Relaxed structures from a DFT study of a single Rh adatom on Rh(111) with Bi in a quarter of its top layer

They can include metastable forms and reference structures, such as a clean host or a free molecule. Learned potentials proposed many of the starting structures, and made any amorphous part.

A clean slab (Bi4Rh60, net moment 4.1 μB), relaxed in r2SCAN+rVV10 with the first 32 atoms held:
64
Lattice="10.7147 0 0 5.3573 9.2792 0 0 0 22.1" pbc="T T F"
Rh 1.34 0.773 2
Rh 4.018 0.773 2
Rh 6.697 0.773 2
Rh 9.375 0.773 2
Rh 2.679 3.093 2
Rh 5.357 3.093 2
Rh 8.036 3.093 2
Rh 10.715 3.093 2
Rh 4.018 5.413 2
Rh 6.697 5.413 2
Rh 9.375 5.413 2
Rh 12.054 5.413 2
Rh 5.357 7.733 2
Rh 8.036 7.733 2
Rh 10.715 7.733 2
Rh 13.393 7.733 2
Rh 2.679 1.546 4.187
Rh 5.357 1.546 4.187
Rh 8.036 1.546 4.187
Rh 10.715 1.546 4.187
Rh 4.018 3.866 4.187
Rh 6.697 3.866 4.187
Rh 9.375 3.866 4.187
Rh 12.054 3.866 4.187
Rh 5.357 6.186 4.187
Rh 8.036 6.186 4.187
Rh 10.715 6.186 4.187
Rh 13.393 6.186 4.187
Rh 6.697 8.506 4.187
Rh 9.375 8.506 4.187
Rh 12.054 8.506 4.187
Rh 14.733 8.506 4.187
Rh 0.007 0.004 6.343
Rh 2.672 0.004 6.343
Rh 5.364 0.004 6.343
Rh 8.03 0.004 6.343
Rh 1.339 2.312 6.343
Rh 4.018 2.32 6.346
Rh 6.697 2.312 6.343
Rh 9.375 2.32 6.346
Rh 2.685 4.643 6.343
Rh 5.351 4.643 6.343
Rh 8.043 4.643 6.343
Rh 10.708 4.643 6.343
Rh 4.018 6.952 6.343
Rh 6.697 6.959 6.346
Rh 9.375 6.952 6.343
Rh 12.054 6.959 6.346
Rh 4.018 0.785 8.492
Rh 9.375 0.785 8.492
Rh 2.689 3.087 8.492
Rh 5.347 3.087 8.492
Rh 8.047 3.087 8.492
Rh 10.704 3.087 8.492
Rh 6.697 5.425 8.492
Rh 12.054 5.425 8.492
Rh 5.368 7.727 8.492
Rh 8.026 7.727 8.492
Rh 10.725 7.727 8.492
Rh 13.383 7.727 8.492
Bi 1.34 0.773 9.281
Bi 6.697 0.773 9.281
Bi 4.018 5.413 9.281
Bi 9.375 5.413 9.281

A clean slab (Bi4Rh60), relaxed in PBEsol with the first 32 atoms held:
64
Lattice="10.692 0 0 5.346 9.2596 0 0 0 22.0534" pbc="T T F"
Rh 1.337 0.772 1.996
Rh 4.01 0.772 1.996
Rh 6.683 0.772 1.996
Rh 9.356 0.772 1.996
Rh 2.673 3.087 1.996
Rh 5.346 3.087 1.996
Rh 8.019 3.087 1.996
Rh 10.692 3.087 1.996
Rh 4.01 5.402 1.996
Rh 6.683 5.402 1.996
Rh 9.356 5.402 1.996
Rh 12.029 5.402 1.996
Rh 5.346 7.716 1.996
Rh 8.019 7.716 1.996
Rh 10.692 7.716 1.996
Rh 13.365 7.716 1.996
Rh 2.673 1.543 4.178
Rh 5.346 1.543 4.178
Rh 8.019 1.543 4.178
Rh 10.692 1.543 4.178
Rh 4.01 3.858 4.178
Rh 6.683 3.858 4.178
Rh 9.356 3.858 4.178
Rh 12.029 3.858 4.178
Rh 5.346 6.173 4.178
Rh 8.019 6.173 4.178
Rh 10.692 6.173 4.178
Rh 13.365 6.173 4.178
Rh 6.683 8.488 4.178
Rh 9.356 8.488 4.178
Rh 12.029 8.488 4.178
Rh 14.702 8.488 4.178
Rh 0.006 0.003 6.327
Rh 2.668 0.003 6.327
Rh 5.351 0.003 6.327
Rh 8.014 0.003 6.327
Rh 1.337 2.309 6.327
Rh 4.01 2.315 6.333
Rh 6.683 2.309 6.327
Rh 9.356 2.315 6.333
Rh 2.679 4.633 6.327
Rh 5.341 4.633 6.327
Rh 8.024 4.633 6.327
Rh 10.687 4.633 6.327
Rh 4.01 6.939 6.327
Rh 6.683 6.945 6.333
Rh 9.356 6.939 6.327
Rh 12.029 6.945 6.333
Rh 4.01 0.783 8.471
Rh 9.356 0.783 8.471
Rh 2.683 3.081 8.471
Rh 5.336 3.081 8.471
Rh 8.029 3.081 8.471
Rh 10.682 3.081 8.471
Rh 6.683 5.413 8.471
Rh 12.029 5.413 8.471
Rh 5.356 7.711 8.471
Rh 8.009 7.711 8.471
Rh 10.702 7.711 8.471
Rh 13.355 7.711 8.471
Bi 1.337 0.772 9.235
Bi 6.683 0.772 9.235
Bi 4.01 5.402 9.235
Bi 9.356 5.402 9.235

A clean slab (Bi4Rh60), relaxed in RPBE with the first 32 atoms held:
64
Lattice="10.9002 0 0 5.4501 9.4399 0 0 0 22.4828" pbc="T T F"
Rh 1.363 0.787 2.035
Rh 4.088 0.787 2.035
Rh 6.813 0.787 2.035
Rh 9.538 0.787 2.035
Rh 2.725 3.147 2.035
Rh 5.45 3.147 2.035
Rh 8.175 3.147 2.035
Rh 10.9 3.147 2.035
Rh 4.088 5.507 2.035
Rh 6.813 5.507 2.035
Rh 9.538 5.507 2.035
Rh 12.263 5.507 2.035
Rh 5.45 7.867 2.035
Rh 8.175 7.867 2.035
Rh 10.9 7.867 2.035
Rh 13.625 7.867 2.035
Rh 2.725 1.573 4.26
Rh 5.45 1.573 4.26
Rh 8.175 1.573 4.26
Rh 10.9 1.573 4.26
Rh 4.088 3.933 4.26
Rh 6.813 3.933 4.26
Rh 9.538 3.933 4.26
Rh 12.263 3.933 4.26
Rh 5.45 6.293 4.26
Rh 8.175 6.293 4.26
Rh 10.9 6.293 4.26
Rh 13.625 6.293 4.26
Rh 6.813 8.653 4.26
Rh 9.538 8.653 4.26
Rh 12.263 8.653 4.26
Rh 14.988 8.653 4.26
Rh 0.006 0.003 6.447
Rh 2.719 0.003 6.447
Rh 5.456 0.003 6.447
Rh 8.17 0.003 6.447
Rh 1.363 2.353 6.447
Rh 6.813 2.353 6.447
Rh 2.731 4.723 6.447
Rh 5.444 4.723 6.447
Rh 8.181 4.723 6.447
Rh 10.895 4.723 6.447
Rh 4.088 7.073 6.447
Rh 9.538 7.073 6.447
Rh 4.088 2.36 6.454
Rh 9.538 2.36 6.454
Rh 6.813 7.08 6.454
Rh 12.263 7.08 6.454
Rh 4.088 0.799 8.634
Rh 9.538 0.799 8.634
Rh 2.736 3.14 8.634
Rh 5.439 3.14 8.634
Rh 8.186 3.14 8.634
Rh 10.889 3.14 8.634
Rh 6.813 5.519 8.634
Rh 12.263 5.519 8.634
Rh 5.461 7.86 8.634
Rh 8.164 7.86 8.634
Rh 10.912 7.86 8.634
Rh 13.614 7.86 8.634
Bi 1.363 0.787 9.469
Bi 6.813 0.787 9.469
Bi 4.088 5.507 9.469
Bi 9.538 5.507 9.469
